Relaxed structures: P4/nmm TaMoN(001) on I4/mmm OsAl2(001)

1 cell of TaMoN(001) on 1 of OsAl2(001), with [010] along [010]; the film is strained by +2.5% and +2.5% in the plane and −1.4% along its normal. The learned potential PET-MAD placed the film on the substrate, for up to three pairs of terminations. DFT then relaxed up to 6 Å on each side of the interface, with the rest of the substrate held and the rest of the film rigid, and the same atoms of each slab alone.

The interface (12 Al, 4 Mo, 4 N, 6 Os and 4 Ta atoms), relaxed in r2SCAN+rVV10:
30
Lattice="3.1491 0 0 0 3.1491 0 0 0 51.84" pbc="T T F"
Al 0.006 0.002 6.658
Os 1.58 1.575 7.973
Al 0.004 0.001 9.294
Al 1.576 1.575 10.773
Os 0 0 12.078
Al 1.575 1.575 13.415
Al 0 0 14.884
Os 1.575 1.575 16.221
Al 0 0 17.558
Al 1.575 1.575 19.026
Os 0 0 20.363
Al 1.575 1.575 21.7
Al 0 0 23.169
Os 1.575 1.575 24.506
Al 0 0 25.853
Al 1.575 1.575 27.313
Os 0 0 28.646
Al 1.575 1.575 29.946
N 1.574 1.575 31.839
Ta 3.149 0 32.064
Mo 1.573 1.574 33.94
Mo 3.148 0 35.386
Ta 1.573 1.575 37.215
N 3.148 0 37.549
N 1.573 1.575 39.435
Ta 3.148 0 39.77
Mo 1.567 1.57 41.591
Mo 3.144 3.144 43.047
Ta 1.571 1.568 44.843
N 3.144 3.142 45.209

The strained slab of P4/nmm TaMoN(001) alone (4 Mo, 4 N and 4 Ta atoms), relaxed in r2SCAN+rVV10:
12
Lattice="3.1491 0 0 0 3.1491 0 0 0 26.88" pbc="T T F"
N 1.572 1.575 6.724
Ta 3.148 0.002 7.102
Mo 1.571 1.575 8.889
Mo 3.146 0.001 10.345
Ta 1.573 1.577 12.163
N 3.147 0.002 12.496
N 1.572 1.577 14.382
Ta 3.147 0.002 14.717
Mo 1.566 1.572 16.538
Mo 3.143 3.146 17.995
Ta 1.57 1.57 19.79
N 3.143 3.145 20.156
